Relaxed crystal structures

NiPo2 (P-3m1), relaxed in r2SCAN:
{"group": "P-3m1", "cell": {"a": 3.979, "c": 5.675}, "sites": [["Ni", "1a", 0, 0, 0], ["Po", "2d", "1/3", "2/3", 0.241]]}

KNi2Po2 (I4/mmm), relaxed in r2SCAN:
{"group": "I4/mmm", "cell": {"a": 3.99, "c": 16.341}, "sites": [["K", "2a", 0, 0, 0], ["Ni", "4d", 0, 0.5, 0.25], ["Po", "4e", 0, 0, 0.3546]]}

KNiPo2 (R-3m), relaxed in r2SCAN:
{"group": "R-3m", "cell": {"a": 4.064, "c": 25.43}, "sites": [["K", "3a", 0, 0, 0], ["Ni", "3b", 0, 0, 0.5], ["Po", "6c", 0, 0, 0.2242]]}

Ni2Po2I (R-3m), relaxed in r2SCAN:
{"group": "R-3m", "cell": {"a": 4.004, "c": 26.34}, "sites": [["I", "3a", 0, 0, 0], ["Ni", "6c", 0, 0, 0.1809], ["Po", "6c", 0, 0, 0.4374]]}

Ni2Po2Br (R-3m), relaxed in r2SCAN:
{"group": "R-3m", "cell": {"a": 3.973, "c": 25.068}, "sites": [["Br", "3a", 0, 0, 0], ["Ni", "6c", 0, 0, 0.1814], ["Po", "6c", 0, 0, 0.4341]]}

Ni2Po2Cl (R-3m), relaxed in r2SCAN:
{"group": "R-3m", "cell": {"a": 3.959, "c": 24.179}, "sites": [["Cl", "3a", 0, 0, 0], ["Ni", "6c", 0, 0, 0.1818], ["Po", "6c", 0, 0, 0.4317]]}

Ni2Po2Br (R-3m), relaxed in r2SCAN:
{"group": "R-3m", "cell": {"a": 3.975, "c": 25.38}, "sites": [["Br", "3a", 0, 0, 0], ["Ni", "6c", 0, 0, 0.1534], ["Po", "6c", 0, 0, 0.435]]}

Ni2Po2F (R-3m), relaxed in r2SCAN:
{"group": "R-3m", "cell": {"a": 3.912, "c": 21.02}, "sites": [["F", "3a", 0, 0, 0], ["Ni", "6c", 0, 0, 0.1837], ["Po", "6c", 0, 0, 0.4203]]}

NiPo2Cl (R-3m), relaxed in r2SCAN:
{"group": "R-3m", "cell": {"a": 3.963, "c": 22.055}, "sites": [["Cl", "3a", 0, 0, 0], ["Ni", "3b", 0, 0, 0.5], ["Po", "6c", 0, 0, 0.2263]]}

Ni2Po2Cl (P3m1), relaxed in r2SCAN:
{"group": "P3m1", "cell": {"a": 3.807, "c": 18.894}, "sites": [["Ni", "1c", "2/3", "1/3", 0], ["Cl", "1b", "1/3", "2/3", 0.0638], ["Po", "1c", "2/3", "1/3", 0.2463], ["Ni", "1a", 0, 0, 0.3246], ["Po", "1b", "1/3", "2/3", 0.4009], ["Po", "1c", "2/3", "1/3", 0.5671], ["Ni", "1a", 0, 0, 0.6392], ["Ni", "1b", "1/3", "2/3", 0.6902], ["Po", "1c", "2/3", "1/3", 0.7609], ["Cl", "1a", 0, 0, 0.9353]]}

Ni2Po2Cl (I4/mmm), relaxed in r2SCAN:
{"group": "I4/mmm", "cell": {"a": 3.706, "c": 16.012}, "sites": [["Cl", "2a", 0, 0, 0], ["Ni", "4d", 0, 0.5, 0.25], ["Po", "4e", 0, 0, 0.3645]]}
